Relaxed surfaces of NaZr2Cu3O6 (P63/mcm)

Miller indices refer to the conventional cell with roughly a = 5.6 Å, c = 11.8 Å. A slab's termination, or an adsorbate's site, needn't be the most stable one. Unless it was free, the lattice is the bulk crystal's, which may come from another functional.

A (11-20) slab (24 Cu, 8 Na, 48 O and 16 Zr atoms), relaxed in r2SCAN with the first 36 atoms held:
96
Lattice="9.953 0 0 0 11.5745 0 0 0 25.7652" pbc="T T F"
O 0 1.074 10.708
Cu 0 2.894 10.719
O 0 4.713 10.708
Zr 1.659 0 11.446
Na 4.977 0 11.446
Zr 8.294 0 11.446
Zr 1.659 5.787 11.446
Na 4.977 5.787 11.446
Zr 8.294 5.787 11.446
O 0 6.861 12.184
Cu 0 8.681 12.174
O 0 10.5 12.184
O 3.128 6.861 12.514
O 6.825 6.861 12.514
Cu 3.118 8.681 12.519
Cu 6.835 8.681 12.519
O 3.128 10.5 12.514
O 6.825 10.5 12.514
Cu 1.858 2.894 13.246
Cu 8.095 2.894 13.246
O 1.849 1.074 13.252
O 8.104 1.074 13.252
O 1.849 4.713 13.252
O 8.104 4.713 13.252
O 4.977 1.074 13.581
Cu 4.977 2.894 13.592
O 4.977 4.713 13.581
Na 0 0 14.319
Zr 3.318 0 14.319
Zr 6.635 0 14.319
Na 0 5.787 14.319
Zr 3.318 5.787 14.319
Zr 6.635 5.787 14.319
Cu 4.977 8.681 15.047
O 4.977 6.861 15.057
O 4.977 10.5 15.057
O 1.941 1.072 7.564
O 8.012 1.072 7.564
Cu 2.032 2.894 7.648
Cu 7.921 2.894 7.648
O 1.941 4.716 7.564
O 8.012 4.716 7.564
O 4.977 1.102 7.801
O 4.977 4.685 7.801
Cu 4.977 2.894 7.852
Na 0 0.214 8.341
Na 0 5.573 8.341
Zr 3.307 0.233 8.64
Zr 6.646 0.233 8.64
Zr 3.307 5.554 8.64
Zr 6.646 5.554 8.64
O 4.977 6.884 9.024
O 4.977 10.477 9.024
Cu 4.977 8.681 9.131
O 1.929 6.849 9.642
O 8.024 6.849 9.642
O 1.929 10.513 9.642
O 8.024 10.513 9.642
Cu 1.965 8.681 9.771
Cu 7.988 8.681 9.771
Cu 3.183 2.894 10.41
Cu 6.77 2.894 10.41
O 3.209 1.086 10.477
O 6.744 1.086 10.477
O 3.209 4.701 10.477
O 6.744 4.701 10.477
O 1.768 6.874 15.288
O 8.185 6.874 15.288
O 1.768 10.488 15.288
O 8.185 10.488 15.288
Cu 1.793 8.681 15.355
Cu 8.16 8.681 15.355
Cu 3.012 2.894 15.994
Cu 6.941 2.894 15.994
O 3.048 1.062 16.123
O 6.905 1.062 16.123
O 3.048 4.726 16.123
O 6.905 4.726 16.123
Cu 0 2.894 16.634
O 0 1.097 16.742
O 0 4.69 16.742
Zr 1.67 6.02 17.125
Zr 8.283 6.02 17.125
Zr 1.67 11.342 17.125
Zr 8.283 11.342 17.125
Na 4.977 6.001 17.424
Na 4.977 11.36 17.424
Cu 0 8.681 17.913
O 0 6.89 17.964
O 0 10.472 17.964
Cu 2.945 8.681 18.118
Cu 7.008 8.681 18.118
O 3.035 6.859 18.201
O 6.918 6.859 18.201
O 3.035 10.503 18.201
O 6.918 10.503 18.201

A (21-30) slab (36 Cu, 12 Na, 72 O and 24 Zr atoms), relaxed in r2SCAN with the first 59 atoms held:
144
Lattice="11.5745 0 0 0 15.2035 0 0 0 26.7724" pbc="T T F"
O 1.074 11.263 11.262
Cu 2.894 11.265 11.272
O 4.713 11.263 11.262
O 1.074 8.13 11.53
Cu 2.894 8.138 11.523
O 4.713 8.13 11.53
O 6.861 3.103 11.745
Cu 8.681 3.113 11.749
O 10.5 3.103 11.745
Zr 0 13.032 11.673
Zr 5.787 13.032 11.673
O 1.074 4.498 12.228
Cu 2.894 4.488 12.225
O 4.713 4.498 12.228
Zr 0 9.774 12.3
Zr 5.787 9.774 12.3
O 6.861 14.676 12.444
O 10.5 14.676 12.444
Cu 8.681 14.667 12.451
O 6.861 11.542 12.712
Cu 8.681 11.54 12.701
O 10.5 11.542 12.712
Na 0 6.516 12.927
Na 5.787 6.516 12.927
O 1.074 1.489 13.143
O 4.713 1.489 13.143
Cu 2.894 1.491 13.153
O 1.074 13.559 13.411
Cu 2.894 13.568 13.404
O 4.713 13.559 13.411
Zr 0 3.258 13.554
Zr 5.787 3.258 13.554
O 6.861 8.533 13.626
Cu 8.681 8.543 13.63
O 10.5 8.533 13.626
O 1.074 9.928 14.109
Cu 2.894 9.918 14.106
O 4.713 9.928 14.109
Zr 0 0 14.181
Zr 5.787 0 14.181
O 6.861 4.902 14.325
Cu 8.681 4.894 14.332
O 10.5 4.902 14.325
O 6.861 1.768 14.593
Cu 8.681 1.766 14.582
O 10.5 1.768 14.593
Na 0 11.946 14.808
Na 5.787 11.946 14.808
O 1.074 6.919 15.024
Cu 2.894 6.921 15.034
O 4.713 6.919 15.024
O 1.074 3.786 15.292
Cu 2.894 3.794 15.285
O 4.713 3.786 15.292
Zr 0 8.688 15.435
Zr 5.787 8.688 15.435
O 6.861 13.963 15.507
Cu 8.681 13.973 15.511
O 10.5 13.963 15.507
Cu 2.894 0.394 7.509
O 1.068 0.514 7.454
O 4.72 0.514 7.454
O 1.087 12.56 7.781
O 4.701 12.56 7.781
Cu 2.894 12.668 7.832
Zr 0.002 2.108 8.225
Zr 5.786 2.108 8.225
O 1.074 8.76 8.442
O 4.713 8.76 8.442
Cu 2.894 8.684 8.541
O 6.864 3.752 8.645
O 10.498 3.752 8.645
Zr 0.305 14.092 8.621
Zr 5.482 14.092 8.621
Cu 8.681 3.765 8.782
O 6.868 0.649 8.962
O 10.494 0.649 8.962
Na 0.198 10.796 8.96
Na 5.589 10.796 8.96
Cu 8.681 0.632 9.109
O 1.091 5.783 9.426
O 4.696 5.783 9.426
Cu 2.894 5.849 9.472
O 1.072 2.635 9.752
O 4.715 2.635 9.752
Zr 0.244 7.663 9.797
Zr 5.544 7.663 9.797
O 6.834 12.998 9.771
O 10.528 12.998 9.771
Cu 2.894 2.697 9.923
Cu 8.681 13.068 9.918
O 1.096 14.391 10.427
O 4.692 14.391 10.427
Zr 5.87 4.443 10.483
Zr 11.492 4.443 10.483
O 6.844 9.198 10.487
O 10.518 9.198 10.487
Cu 2.894 14.392 10.455
Cu 8.681 9.191 10.631
O 6.882 6.176 10.727
O 10.48 6.176 10.727
Cu 8.681 6.149 10.817
Na 5.876 1.096 11.18
Na 11.486 1.096 11.18
Cu 2.894 0.058 15.879
O 1.074 0.1 15.981
O 4.714 0.1 15.981
O 6.876 10.442 16.068
O 10.485 10.442 16.068
Cu 8.681 10.393 16.154
Zr 0.034 5.408 16.265
Zr 5.754 5.408 16.265
Cu 8.681 7.309 16.421
O 6.875 7.295 16.483
O 10.487 7.295 16.483
Na 5.973 2.218 16.899
Na 11.389 2.218 16.899
Cu 2.894 9.315 17.018
O 1.065 9.362 17.14
O 4.722 9.362 17.14
Cu 2.894 12.402 17.094
Cu 8.681 4.146 17.183
O 6.923 4.183 17.231
O 10.439 4.183 17.231
O 1.1 12.424 17.201
O 4.687 12.424 17.201
Zr 5.982 14.152 17.309
Zr 11.38 14.152 17.309
Cu 2.894 5.954 17.739
O 1.125 5.928 17.813
O 4.663 5.928 17.813
Zr 6.039 10.844 17.865
Zr 11.322 10.844 17.865
Cu 8.681 0.405 18.036
O 6.849 0.478 18.094
O 10.512 0.478 18.094
O 6.888 12.66 18.399
Cu 8.681 12.651 18.356
O 10.473 12.66 18.399
Na 5.844 7.633 18.676
Na 11.518 7.633 18.676
Cu 8.681 9.739 19.037
O 6.859 9.649 19.152
O 10.503 9.649 19.152

A (11-22) slab (24 Cu, 8 Na, 48 O and 16 Zr atoms), relaxed in r2SCAN with the first 42 atoms held:
96
Lattice="9.953 0 0 0 12.9224 0 0 0 24.9998" pbc="T T F"
Cu 4.977 7.452 10.578
O 1.849 11.804 10.735
O 8.104 11.804 10.735
Cu 1.858 7.298 10.887
Cu 8.095 7.298 10.887
O 4.977 11.658 11.03
Zr 1.659 3.906 11.213
Na 4.977 3.906 11.213
Zr 8.294 3.906 11.213
Na 0 10.367 11.213
Zr 3.318 10.367 11.213
Zr 6.635 10.367 11.213
O 4.977 9.077 11.397
Cu 1.858 0.514 11.539
Cu 8.095 0.514 11.539
O 1.849 8.93 11.692
O 8.104 8.93 11.692
Cu 4.977 0.36 11.848
O 1.849 2.141 12.353
O 8.104 2.141 12.353
O 0 4.54 12.352
O 4.977 1.994 12.648
O 3.128 4.393 12.647
O 6.825 4.393 12.647
Cu 0 6.174 13.152
O 3.128 10.526 13.308
O 6.825 10.526 13.308
Cu 3.118 6.021 13.461
Cu 6.835 6.021 13.461
O 0 10.38 13.603
Na 0 2.628 13.787
Zr 3.318 2.628 13.787
Zr 6.635 2.628 13.787
Zr 1.659 9.089 13.787
Na 4.977 9.089 13.787
Zr 8.294 9.089 13.787
O 0 7.799 13.97
Cu 3.118 12.158 14.112
Cu 6.835 12.158 14.112
O 3.128 7.653 14.265
O 6.825 7.653 14.265
Cu 0 12.005 14.422
O 4.977 4.845 7.513
O 2.316 6.684 7.789
O 7.637 6.684 7.789
O 3.001 0.074 8.088
O 6.952 0.074 8.088
O 0 10.49 8.241
Cu 2.518 8.338 8.519
Cu 7.435 8.338 8.519
Na 4.977 12 8.459
Zr 3.398 5.284 8.644
Zr 6.555 5.284 8.644
O 0 0.041 8.706
Na 0 5.764 8.698
Cu 0 8.694 8.711
Zr 1.667 11.753 8.721
Zr 8.286 11.753 8.721
Cu 2.951 1.713 8.906
Cu 7.002 1.713 8.906
O 2.926 10.062 9.134
O 7.027 10.062 9.134
Cu 0 1.69 9.421
O 2.997 3.427 9.576
O 6.956 3.427 9.576
O 4.977 5.802 9.893
O 0 3.388 10.029
O 1.893 5.649 10.223
O 8.06 5.649 10.223
O 3.083 0.885 14.777
O 6.87 0.885 14.777
O 4.977 3.146 14.971
O 0 0.732 15.107
O 1.979 3.107 15.424
O 7.974 3.107 15.424
Cu 4.977 4.845 15.578
O 2.051 9.394 15.865
O 7.902 9.394 15.865
Cu 2.026 4.821 16.094
Cu 7.927 4.821 16.094
Na 4.977 0.77 16.301
O 4.977 6.493 16.294
Zr 3.31 7.704 16.279
Zr 6.644 7.704 16.279
Cu 4.977 10.762 16.289
Zr 1.579 1.25 16.356
Zr 8.374 1.25 16.356
Na 0 7.457 16.54
Cu 2.458 11.119 16.481
Cu 7.495 11.119 16.481
O 4.977 8.966 16.759
O 1.975 6.46 16.912
O 7.978 6.46 16.912
O 2.66 12.772 17.211
O 7.293 12.772 17.211
O 0 1.689 17.487
